Relaxed structures: Fd-3m La2Hf2O7(110) on Fm-3m CdF2(110)

1 cell of La2Hf2O7(110) on 4 of CdF2(110), with [1-10] along [1-10]; the film is strained by +0.2% and +0.2% in the plane and +0.0% along its normal. The learned potential PET-MAD placed the film on the substrate, for up to three pairs of terminations. DFT then relaxed up to 6 Å on each side of the interface, with the rest of the substrate held and the rest of the film rigid, and the same atoms of each slab alone.

The interface (40 Cd, 80 F, 20 Hf, 20 La and 70 O atoms), relaxed in r2SCAN+rVV10:
230
Lattice="7.6063 0 0 0 10.7569 0 0 0 51.2" pbc="T T F"
F 0.003 1.417 6.579
F 3.806 1.417 6.579
F 3.801 3.964 6.572
F 7.604 3.964 6.572
F 0.003 6.795 6.579
F 3.806 6.795 6.579
F 3.801 9.342 6.572
F 7.604 9.342 6.572
Cd 1.903 2.69 6.769
Cd 5.706 2.69 6.769
Cd 1.903 8.069 6.769
Cd 5.706 8.069 6.769
Cd 3.802 -0.001 8.419
Cd 7.606 -0.001 8.419
Cd 3.802 5.378 8.419
Cd 7.606 5.378 8.419
F 1.902 1.318 8.551
F 5.705 1.318 8.551
F 1.9 4.059 8.555
F 5.703 4.059 8.555
F 1.902 6.697 8.551
F 5.705 6.697 8.551
F 1.9 9.437 8.555
F 5.703 9.437 8.555
F 3.802 1.342 10.4
F 7.605 1.342 10.4
Cd 1.901 2.689 10.435
Cd 5.704 2.689 10.435
F 3.801 4.034 10.4
F 7.604 4.034 10.4
F 3.802 6.721 10.4
F 7.605 6.721 10.4
Cd 1.901 8.067 10.435
Cd 5.704 8.067 10.435
F 3.801 9.412 10.4
F 7.604 9.412 10.4
Cd 0 0 12.301
Cd 3.803 0 12.301
F 1.902 1.345 12.301
F 5.705 1.345 12.301
F 1.902 4.034 12.301
F 5.705 4.034 12.301
Cd 0 5.379 12.301
Cd 3.803 5.379 12.301
F 1.902 6.723 12.301
F 5.705 6.723 12.301
F 1.902 9.412 12.301
F 5.705 9.412 12.301
F 0 1.345 14.203
F 3.803 1.345 14.203
Cd 1.902 2.689 14.203
Cd 5.705 2.689 14.203
F 0 4.034 14.203
F 3.803 4.034 14.203
F 0 6.723 14.203
F 3.803 6.723 14.203
Cd 1.902 8.068 14.203
Cd 5.705 8.068 14.203
F 0 9.412 14.203
F 3.803 9.412 14.203
Cd 0 0 16.104
Cd 3.803 0 16.104
F 1.902 1.345 16.104
F 5.705 1.345 16.104
F 1.902 4.034 16.104
F 5.705 4.034 16.104
Cd 0 5.379 16.104
Cd 3.803 5.379 16.104
F 1.902 6.723 16.104
F 5.705 6.723 16.104
F 1.902 9.412 16.104
F 5.705 9.412 16.104
F 0 1.345 18.006
F 3.803 1.345 18.006
Cd 1.902 2.689 18.006
Cd 5.705 2.689 18.006
F 0 4.034 18.006
F 3.803 4.034 18.006
F 0 6.723 18.006
F 3.803 6.723 18.006
Cd 1.902 8.068 18.006
Cd 5.705 8.068 18.006
F 0 9.412 18.006
F 3.803 9.412 18.006
F 1.901 4.039 19.834
F 5.702 4.065 19.817
F 1.888 1.285 19.864
F 5.712 1.294 19.859
Cd 3.815 5.413 19.865
Cd 7.593 5.41 19.874
F 1.901 6.726 19.892
F 5.706 6.775 19.884
F 1.913 9.388 19.932
Cd 0.01 10.723 19.95
Cd 3.796 10.726 19.965
F 5.708 9.417 20.117
Cd 5.675 2.722 21.642
Cd 1.911 2.658 21.666
F 0.003 4.048 21.672
F 3.793 4.067 21.67
F 3.79 1.355 21.758
F 7.588 1.378 21.778
F 3.835 6.783 21.755
F 7.577 6.792 21.767
Cd 1.907 8.007 21.82
Cd 5.704 8.131 22.013
F 0.218 9.488 22.097
F 3.616 9.456 22.13
F 1.907 3.925 23.466
F 5.697 4.01 23.488
F 5.622 1.601 23.627
Cd 3.803 5.426 23.586
Cd 7.603 5.397 23.596
F 1.912 1.028 23.683
F 1.893 6.709 23.662
F 5.711 6.692 23.715
Cd 7.425 0.238 23.803
F 5.759 9.572 23.772
Cd 3.941 0.071 23.991
O 7.427 4.205 25.4
O 3.984 4.266 25.401
Hf 5.658 3.01 25.47
La 1.9 2.735 25.587
O 7.253 1.381 25.718
O 4.162 1.538 25.803
F 3.101 9.795 25.814
Hf 3.774 0.215 27.433
O 1.846 1.071 27.409
O 5.716 3.493 27.391
O 1.884 4.066 27.452
La 7.586 5.519 27.495
La 3.736 5.578 27.477
O 5.679 6.765 27.456
O 1.855 7.038 27.465
O 5.675 10.27 27.451
Hf 7.515 0.349 27.551
O 0.364 9.553 28.738
O 3.409 9.556 28.857
O 4.064 1.518 28.988
O 7.255 1.528 29.065
La 5.683 8.296 29.086
Hf 1.868 8.146 29.171
La 1.89 2.893 29.38
Hf 5.626 2.879 29.362
O 4.115 4.218 29.64
O 7.191 4.209 29.651
O 0.272 6.941 29.701
O 3.455 6.93 29.691
La 3.743 0.088 31.196
O 1.862 1.458 31.238
O 5.649 1.965 31.21
O 1.86 4.672 31.194
Hf 3.77 5.574 31.22
Hf 7.55 5.565 31.213
O 1.838 9.081 31.168
O 5.676 9.54 31.159
La 7.579 0.107 31.275
O 5.66 6.353 31.27
O 4.098 4.19 32.76
O 7.218 4.189 32.757
O 0.296 6.88 32.759
O 3.414 6.881 32.76
La 1.855 2.846 33.1
Hf 5.658 2.847 33.099
Hf 1.856 8.224 33.101
La 5.658 8.225 33.102
O 4.098 1.501 33.438
O 7.218 1.502 33.442
O 0.299 9.571 33.444
O 3.413 9.569 33.444
Hf 3.758 0.159 34.998
Hf 7.56 0.156 34.998
O 1.856 1.025 35.003
O 5.659 3.713 34.998
O 1.857 4.191 34.998
La 3.757 5.536 34.999
La 7.56 5.534 34.998
O 5.658 6.878 34.998
O 1.854 7.355 34.997
O 5.659 10.048 34.994
O 4.1 1.502 36.554
O 7.217 1.502 36.555
O 0.295 9.569 36.555
O 3.415 9.567 36.552
La 1.855 2.846 36.897
Hf 5.66 2.845 36.897
Hf 1.855 8.225 36.894
La 5.659 8.225 36.895
O 4.103 4.192 37.239
O 7.216 4.191 37.239
O 0.295 6.879 37.234
O 3.414 6.881 37.237
La 3.757 0.155 38.793
La 7.56 0.157 38.794
O 1.855 1.5 38.793
O 5.657 1.977 38.792
O 1.856 4.669 38.789
Hf 3.757 5.535 38.794
Hf 7.561 5.538 38.793
O 5.659 6.403 38.798
O 1.856 9.091 38.794
O 5.66 9.569 38.794
O 4.08 4.171 40.325
O 7.238 4.17 40.322
O 0.296 6.883 40.316
O 3.415 6.884 40.316
Hf 5.658 2.917 40.607
La 1.854 2.986 40.593
Hf 1.855 8.149 40.816
La 5.657 8.212 40.844
O 4.073 1.538 40.989
O 7.244 1.539 40.991
O 0.316 9.546 41.151
O 3.395 9.546 41.152
Hf 3.85 0.306 42.496
Hf 7.469 0.304 42.495
O 5.662 3.696 42.503
O 5.657 6.738 42.55
O 1.855 3.95 42.63
O 1.853 7.059 42.582
O 5.659 10.144 42.557
La 7.585 5.547 42.683
La 3.729 5.55 42.689
O 1.857 0.796 42.811
O 4.185 1.491 44.099
O 7.136 1.491 44.099
Hf 5.659 3.01 44.314
La 1.854 2.675 44.447
O 3.969 4.128 44.652
O 7.35 4.131 44.655

The strained slab of Fd-3m La2Hf2O7(110) alone (20 Hf, 20 La and 70 O atoms), relaxed in r2SCAN+rVV10:
110
Lattice="7.6063 0 0 0 10.7569 0 0 0 33.6" pbc="T T F"
O 3.966 4.101 7.143
O 7.354 4.099 7.143
La 1.852 2.653 7.347
Hf 5.658 2.987 7.48
O 4.181 1.474 7.687
O 7.138 1.473 7.687
O 1.855 0.761 8.955
La 3.741 5.496 9.119
La 7.577 5.496 9.12
O 1.855 3.938 9.176
O 5.659 6.72 9.2
O 1.856 7.033 9.193
O 5.659 10.148 9.238
Hf 3.844 0.307 9.303
Hf 7.474 0.306 9.303
O 5.659 3.657 9.292
O 0.323 9.539 10.626
O 3.388 9.539 10.626
O 4.055 1.544 10.801
O 7.263 1.543 10.8
Hf 1.855 8.127 10.927
La 5.659 8.227 10.884
Hf 5.659 2.907 11.223
La 1.856 2.977 11.236
O 4.097 4.191 11.473
O 7.221 4.191 11.472
O 0.277 6.902 11.463
O 3.433 6.902 11.465
O 5.658 9.523 12.947
La 3.725 0.057 13.01
La 7.59 0.059 13.011
O 1.855 1.459 13.01
O 5.659 1.941 13.009
O 1.856 4.675 13.003
Hf 3.767 5.584 13.006
Hf 7.55 5.584 13.005
O 5.659 6.364 13.047
O 1.855 9.059 12.962
O 4.098 4.187 14.555
O 7.218 4.186 14.552
O 0.296 6.877 14.554
O 3.414 6.878 14.555
La 1.855 2.843 14.895
Hf 5.658 2.844 14.894
Hf 1.856 8.221 14.896
La 5.658 8.222 14.897
O 4.098 1.498 15.233
O 7.218 1.499 15.237
O 0.299 9.568 15.239
O 3.413 9.566 15.239
Hf 3.758 0.156 16.793
Hf 7.56 0.153 16.793
O 1.856 1.022 16.798
O 5.659 3.71 16.793
O 1.857 4.188 16.794
La 3.757 5.533 16.794
La 7.56 5.53 16.793
O 5.658 6.875 16.793
O 1.854 7.352 16.792
O 5.659 10.045 16.789
O 4.099 1.499 18.349
O 3.415 9.564 18.347
O 7.217 1.499 18.35
O 0.295 9.566 18.35
La 1.855 2.843 18.692
Hf 5.659 2.842 18.692
Hf 1.855 8.222 18.689
La 5.658 8.222 18.69
O 4.102 4.189 19.034
O 7.216 4.188 19.034
O 0.295 6.876 19.029
O 3.414 6.878 19.032
La 3.757 0.152 20.588
La 7.56 0.154 20.589
O 1.855 1.497 20.588
O 5.657 1.974 20.587
O 1.856 4.666 20.584
Hf 3.757 5.532 20.588
Hf 7.561 5.535 20.588
O 5.659 6.4 20.593
O 1.856 9.088 20.588
O 5.66 9.566 20.589
O 4.08 4.168 22.12
O 7.238 4.167 22.117
O 0.296 6.88 22.111
O 3.415 6.881 22.111
Hf 5.658 2.914 22.402
La 1.854 2.983 22.388
Hf 1.855 8.146 22.611
La 5.657 8.209 22.639
O 4.073 1.535 22.784
O 7.243 1.536 22.786
O 0.316 9.543 22.945
O 3.395 9.543 22.947
Hf 3.85 0.303 24.291
Hf 7.468 0.301 24.29
O 5.662 3.693 24.298
O 5.657 6.735 24.345
O 1.854 3.947 24.425
O 1.853 7.056 24.377
O 5.659 10.141 24.352
La 3.729 5.547 24.484
La 7.585 5.544 24.478
O 1.856 0.793 24.606
O 4.185 1.488 25.893
O 7.136 1.488 25.894
Hf 5.659 3.007 26.109
La 1.854 2.672 26.242
O 3.969 4.125 26.447
O 7.35 4.128 26.45
